Relaxed structures: P63/mmc CuScO2(10-10) on R-3m CuRhO2(01-12)

1 cell of CuScO2(10-10) on 2 of CuRhO2(01-12), with [1-210] along [2-1-10]; the film is strained by +4.8% and −4.4% in the plane and −0.4% along its normal. The learned potential PET-MAD placed the film on the substrate, for up to three pairs of terminations. DFT then relaxed up to 6 Å on each side of the interface, with the rest of the substrate held and the rest of the film rigid, and the same atoms of each slab alone.

The interface (32 Cu, 64 O, 18 Rh and 14 Sc atoms), relaxed in r2SCAN+rVV10:
128
Lattice="3.0719 0 0 0 11.9228 0 0 0 56" pbc="T T F"
O 3.068 1.341 7.603
O 3.068 7.302 7.603
Rh 1.532 2.519 8.075
Rh 1.532 8.481 8.075
Cu 3.068 5.627 8.263
Cu 3.068 11.588 8.263
O 3.068 3.828 8.595
O 3.068 9.789 8.595
O 1.537 2.162 10.038
O 1.537 8.123 10.038
Cu 1.539 0.379 10.499
Cu 1.539 6.34 10.499
Rh 3.071 3.388 10.591
Rh 3.071 9.349 10.591
O 1.535 4.618 11.137
O 1.535 10.579 11.137
O 0 2.958 12.599
O 0 8.919 12.599
Cu 0 1.212 13.143
Rh 1.536 4.193 13.143
Cu 0 7.174 13.143
Rh 1.536 10.155 13.143
O 0 5.429 13.687
O 0 11.39 13.687
O 1.536 3.749 15.139
O 1.536 9.711 15.139
Cu 1.536 2.004 15.683
Rh 0 4.985 15.683
Cu 1.536 7.965 15.683
Rh 0 10.946 15.683
O 1.536 0.259 16.227
O 1.536 6.22 16.227
O 0 4.541 17.679
O 0 10.502 17.679
Cu 0 2.796 18.223
Rh 1.536 5.776 18.223
Cu 0 8.757 18.223
Rh 1.536 11.738 18.223
O 0 1.05 18.767
O 0 7.011 18.767
O 1.536 5.332 20.219
O 1.536 11.294 20.219
Rh 0 0.606 20.763
Cu 1.536 3.587 20.763
Rh 0 6.568 20.763
Cu 1.536 9.548 20.763
O 1.536 1.841 21.307
O 1.536 7.803 21.307
O 0 0.163 22.759
O 0 6.124 22.759
Rh 1.536 1.398 23.303
Cu 0 4.378 23.303
Rh 1.536 7.359 23.303
Cu 0 10.34 23.303
O 0 2.633 23.847
O 0 8.594 23.847
O 1.536 0.984 25.302
O 1.536 6.934 25.313
Rh 0 2.22 25.838
Rh 0 8.174 25.86
Cu 1.536 11.161 25.867
Cu 1.537 5.231 25.986
O 1.536 3.447 26.419
O 1.536 9.403 26.384
O 0.001 1.748 27.789
O 0.001 7.761 27.87
Cu 0.002 0.005 28.153
Cu 0.001 5.933 28.279
Rh 1.536 2.951 28.376
Rh 1.537 9.056 28.4
O 0.001 4.137 28.838
O 0.001 10.307 28.882
O 1.537 8.919 30.437
O 1.536 5.419 30.538
Cu 1.537 7.162 30.717
Sc 0 4.306 31.046
Sc 0.001 10.136 31.042
O 1.536 3.057 31.902
O 1.537 11.281 31.908
Cu 1.536 1.22 31.956
Cu 0.001 7.176 32.944
O 0.002 9.091 32.902
O 0 5.271 32.979
Sc 1.536 4.155 33.801
Sc 1.538 10.171 33.807
O 0.002 11.262 34.739
Cu 0.001 1.205 34.767
O 0 3.064 34.754
O 1.535 5.283 35.62
Cu 1.537 7.169 35.621
O 1.538 9.055 35.621
Sc 3.071 4.188 36.554
Sc 0.003 10.149 36.554
Cu 1.537 1.208 37.487
O 1.534 3.093 37.488
O 1.539 11.245 37.487
O 3.071 5.283 38.39
Cu 0.001 7.169 38.391
O 0.003 9.055 38.391
Sc 1.535 4.188 39.323
Sc 1.539 10.149 39.324
Cu 0.001 1.208 40.256
O 3.07 3.093 40.257
O 0.003 11.245 40.257
O 1.535 5.283 41.159
Cu 1.537 7.169 41.16
O 1.538 9.055 41.16
Sc 3.071 4.188 42.093
Sc 0.003 10.149 42.093
Cu 1.537 1.208 43.026
O 1.534 3.093 43.027
O 1.539 11.245 43.026
O 3.071 5.301 43.9
Cu 0.001 7.169 43.923
O 0.003 9.039 43.901
Sc 1.534 4.25 44.842
Sc 1.538 10.089 44.843
Cu 0.001 1.207 45.708
O 3.07 3.097 45.71
O 0.002 11.244 45.712
Cu 1.539 7.168 46.569
O 1.536 5.281 46.725
O 1.54 9.056 46.725
Sc 3.068 3.966 47.555
Sc 0.001 10.37 47.556
Cu 1.537 1.204 48.336
O 1.532 3.043 48.405
O 1.537 11.289 48.411

The strained slab of P63/mmc CuScO2(10-10) alone (14 Cu, 28 O and 14 Sc atoms), relaxed in r2SCAN+rVV10:
56
Lattice="3.0719 0 0 0 11.9228 0 0 0 32" pbc="T T F"
O 1.537 5.388 6.92
O 1.538 9.055 6.922
Cu 1.537 7.221 7.024
Sc 0.001 4.471 7.771
Sc 0.002 9.973 7.771
O 1.537 3.148 8.601
O 1.538 11.296 8.6
Cu 1.538 1.261 8.75
O 0.001 5.339 9.618
Cu 0.002 7.222 9.61
O 0.002 9.105 9.62
Sc 1.537 4.173 10.479
Sc 1.538 10.272 10.479
Cu 0.002 1.261 11.395
O 0.001 3.124 11.423
O 0.003 11.321 11.423
O 1.536 5.337 12.299
Cu 1.538 7.223 12.3
O 1.539 9.108 12.3
Sc 0 4.242 13.232
Sc 0.004 10.203 13.233
Cu 1.538 1.262 14.165
O 1.535 3.147 14.166
O 1.54 11.299 14.166
O 0 5.337 15.069
Cu 0.002 7.223 15.069
O 0.003 9.108 15.069
Sc 1.536 4.242 16.002
Sc 1.54 10.203 16.003
Cu 0.002 1.262 16.935
O 3.071 3.147 16.936
O 0.004 11.299 16.936
O 1.536 5.337 17.838
Cu 1.538 7.223 17.839
O 1.539 9.108 17.839
Sc 0 4.242 18.771
Sc 0.004 10.203 18.772
Cu 1.538 1.262 19.704
O 1.535 3.147 19.705
O 1.54 11.299 19.705
O 3.072 5.354 20.578
Cu 0.002 7.222 20.602
O 0.003 9.093 20.58
Sc 1.535 4.304 21.52
Sc 1.539 10.143 21.521
Cu 0.002 1.261 22.387
O 3.071 3.151 22.388
O 0.003 11.298 22.39
Cu 1.54 7.222 23.247
O 1.537 5.335 23.404
O 1.541 9.11 23.403
Sc 3.069 4.02 24.234
Sc 0.002 10.424 24.235
Cu 1.538 1.258 25.015
O 1.533 3.097 25.084
O 1.538 11.343 25.089
